Relaxed point defects in ZnMgTe2 (I-42d)

Each is one defect in a periodic cell, named by the atoms that it adds and removes. Nearby atoms may have rearranged, and its site needn't be the most stable one. Unless it was free, the lattice is the bulk crystal's, which may come from another functional.

One interstitial H atom (HMg12Te24Zn12, charge +1), loosely relaxed in r2SCAN:
49
Lattice="3.1578 -9.4735 -6.243 3.1578 9.4735 -6.243 9.4735 -3.1578 6.243" pbc="T T T"
Zn 6.336 -3.201 -9.366
Mg 9.57 -0.107 -9.25
Zn 6.23 3.297 -9.227
Te 4.718 -4.618 -7.812
Te 7.868 -1.715 -7.789
Te 4.729 1.692 -7.793
Mg 6.436 -6.199 -6.329
Zn 9.484 -3.154 -6.238
Zn 3.165 -3.129 -6.247
Mg 6.317 0.006 -6.231
Mg 12.616 -0.004 -6.222
Zn 9.472 3.147 -6.215
Mg 6.296 6.303 -6.198
H 3.864 -8.508 -5.489
Te 14.289 -4.77 -4.65
Te 4.622 -1.573 -4.681
Te 10.926 -1.564 -4.684
Te 8.008 1.575 -4.678
Te 4.614 4.709 -4.681
Te 8.038 -4.706 -4.649
Te 4.864 -7.636 -4.42
Zn 3.167 0.04 -3.166
Mg 12.618 3.117 -3.164
Zn 9.435 6.281 -3.158
Zn 9.495 -6.317 -3.117
Mg 6.318 -3.13 -3.117
Mg 12.602 -3.124 -3.123
Zn 9.467 0.007 -3.115
Mg 6.323 3.147 -3.121
Te 11.011 -11.15 -1.613
Te 11.061 -4.846 -1.566
Te 1.617 -1.513 -1.621
Te 7.897 -1.456 -1.559
Te 4.738 1.453 -1.565
Te 11.049 1.471 -1.564
Te 7.887 4.848 -1.557
Te 7.91 -7.762 -1.544
Te 4.762 -4.805 -1.511
Zn 12.287 5.916 -0.373
Mg 9.462 -3.167 -0.018
Zn 6.326 0 -0.007
Zn 12.61 0.002 -0.009
Mg 9.438 3.128 -0.006
Te 11.181 -7.899 1.533
Te 4.852 -1.583 1.543
Te 11.154 -1.585 1.536
Te 7.783 -4.74 1.559
Te 7.768 1.566 1.569
Mg 9.494 -0.001 3.088

One interstitial H atom (HMg12Te24Zn12, charge -1), loosely relaxed in r2SCAN:
49
Lattice="3.1578 -9.4735 -6.243 3.1578 9.4735 -6.243 9.4735 -3.1578 6.243" pbc="T T T"
Zn 6.202 -3.061 -9.418
Mg 9.476 -0.035 -9.297
Zn 6.249 3.178 -9.287
Te 4.701 -4.485 -7.78
Te 7.893 -1.737 -7.79
Te 4.681 1.656 -7.787
Mg 6.054 -6.505 -6.429
Mg 6.325 -0.018 -6.27
Zn 9.404 -3.25 -6.201
Zn 9.432 3.147 -6.22
Mg 6.251 6.323 -6.18
Mg 12.553 -0.005 -6.145
Te 7.921 -4.915 -4.758
Te 14.361 -4.676 -4.777
Te 4.676 -1.635 -4.706
Te 7.982 1.555 -4.66
Te 10.875 -1.647 -4.636
Te 4.569 4.721 -4.641
Te 4.595 -7.899 -4.504
Zn 9.458 -6.396 -3.161
Mg 6.335 -3.272 -3.156
Mg 12.656 -3.266 -3.167
Zn 3.244 -0.077 -3.146
Zn 9.443 -0.044 -3.084
Mg 6.273 3.131 -3.099
Mg 12.569 3.162 -3.067
Zn 9.391 6.255 -3.082
Te 10.987 -4.862 -1.576
Te 1.606 -1.475 -1.593
Te 7.853 -1.529 -1.554
Te 10.873 -11.155 -1.522
Te 7.87 -7.79 -1.508
Te 4.688 -4.831 -1.503
Te 4.776 1.39 -1.537
Te 11.001 1.446 -1.524
H 1.487 1.91 -1.482
Te 7.86 4.767 -1.506
Zn 0.636 0.785 -0.653
Zn 12.559 -6.279 0.014
Mg 9.46 -3.172 0.015
Zn 12.601 -0.021 0.016
Zn 6.356 -0.026 0.066
Mg 9.473 3.134 0.147
Te 11.121 -7.88 1.608
Te 7.744 -4.738 1.586
Te 4.817 -1.599 1.593
Te 11.196 -1.65 1.56
Te 7.858 1.448 1.673
Mg 9.639 -0.178 3.371

One interstitial H atom (HMg24Te48Zn24, atomic moments summing to 0.6 μB), loosely relaxed in r2SCAN:
97
Lattice="-9.4735 -9.4735 -6.243 9.4735 -9.4735 -6.243 6.3157 -6.3157 12.486" pbc="T T T"
H 0.666 -18.101 -11.78
Te 1.83 -17.011 -10.552
Zn 0.002 -15.66 -9.234
Te -1.569 -17.243 -7.797
Te 1.586 -14.222 -7.68
Mg 6.278 -12.665 -6.253
Mg 0.004 -18.935 -6.237
Zn -3.158 -15.785 -6.24
Zn 3.16 -15.771 -6.199
Mg -0.02 -12.556 -6.155
Zn -3.181 -9.469 -6.239
Zn 3.17 -9.457 -6.233
Te 4.613 -20.537 -4.681
Te 1.693 -17.372 -4.668
Te -1.701 -14.208 -4.661
Te -4.627 -11.058 -4.672
Te 7.948 -11.116 -4.679
Te -1.704 -7.898 -4.68
Te 4.634 -7.887 -4.673
Te 4.614 -14.203 -4.642
Te 1.709 -11 -4.633
Zn 3.156 -18.961 -3.11
Mg 0.007 -15.784 -3.113
Mg 6.311 -15.796 -3.109
Zn -3.165 -12.637 -3.103
Zn 3.165 -12.603 -3.091
Zn 9.462 -12.643 -3.116
Mg 6.328 -9.468 -3.123
Mg -0.011 -9.446 -3.092
Zn -3.146 -6.318 -3.106
Zn 3.163 -6.307 -3.117
Mg -6.208 -9.497 -2.993
Te 1.587 -20.425 -1.552
Te 4.736 -17.492 -1.554
Te -4.748 -14.095 -1.551
Te 1.589 -14.091 -1.555
Te 7.884 -14.099 -1.556
Te 11.036 -11.162 -1.559
Te -1.568 -4.85 -1.554
Te 4.736 -4.841 -1.552
Te -1.578 -11.164 -1.548
Te 4.751 -11.147 -1.538
Te -4.672 -7.752 -1.468
Te 1.587 -7.767 -1.546
Zn 0.017 -18.946 0.001
Zn 6.322 -18.948 0.009
Mg -3.145 -15.777 -0.008
Mg 3.167 -15.79 0
Mg 9.451 -15.809 -0.017
Zn 0.016 -12.625 0.003
Zn 6.323 -12.626 0.014
Zn 12.61 -12.633 -0.001
Mg 3.16 -9.463 0.015
Zn 0.013 -6.304 0.012
Mg 3.145 -3.154 0.005
Mg -3.12 -9.48 0.058
Te 11.115 -14.205 1.528
Te 4.863 -20.538 1.565
Te 1.474 -17.368 1.564
Te 7.778 -17.378 1.57
Te -1.459 -14.202 1.552
Te 4.855 -14.212 1.568
Te 1.471 -11.051 1.57
Te 7.789 -11.043 1.562
Te -1.437 -7.881 1.592
Te 4.855 -7.882 1.571
Te 1.469 -4.73 1.576
Mg 3.166 -18.952 3.121
Mg 9.467 -18.946 3.14
Zn -0.015 -15.791 3.107
Zn 6.312 -15.8 3.131
Zn 12.559 -15.803 3.057
Mg -3.17 -12.654 3.116
Mg 3.158 -12.639 3.126
Mg 9.466 -12.628 3.13
Zn 0.003 -9.485 3.14
Zn 6.328 -9.464 3.117
Mg 3.155 -6.315 3.132
Te -1.577 -17.329 4.606
Te 14.122 -14.336 4.594
Te 11.041 -17.252 4.685
Te 4.723 -17.248 4.697
Te 1.562 -14.326 4.682
Te 7.895 -14.331 4.681
Te -1.593 -10.953 4.682
Te 4.746 -10.936 4.671
Te 1.586 -8.016 4.688
Te 7.904 -8.006 4.686
Mg 6.305 -12.647 6.23
Mg 12.644 -12.649 6.244
Mg 0.101 -12.526 6.227
Zn 3.197 -9.453 6.241
Te 8.019 -11.078 7.772
Te 1.753 -10.993 7.836
Te 4.639 -7.871 7.79
Mg 6.306 -9.517 9.31
Zn 6.111 -6.525 12.267
